Relaxed crystal structures

Co2PdF6 (P-31m), relaxed in r2SCAN+U:
{"group": "P-31m", "cell": {"a": 5.3, "c": 4.553}, "sites": [["Pd", "1a", 0, 0, 0], ["Co", "2d", "1/3", "2/3", 0.5], ["F", "6k", 0.3437, 0, 0.2679]]}

AgCo2F6 (C2/m), relaxed in r2SCAN+U:
{"group": "C2/m", "cell": {"a": 5.408, "b": 9.041, "c": 4.717, "beta": 94.18}, "sites": [["Ag", "2a", 0, 0, 0], ["Co", "4h", 0, 0.3335, 0.5], ["F", "4i", 0.6324, 0, 0.28], ["F", "8j", 0.1638, 0.1774, 0.2715]]}

CoMn2F6 (C2/m), relaxed in PBE+U:
{"group": "C2/m", "cell": {"a": 15.414, "b": 3.323, "c": 4.972, "beta": 92.93}, "sites": [["Co", "2a", 0, 0, 0], ["Mn", "4i", 0.1549, 0.5, 0.5231], ["F", "4i", 0.0925, 0, 0.3096], ["F", "4i", 0.0599, 0.5, 0.8235], ["F", "4i", 0.2254, 0, 0.6994]]}
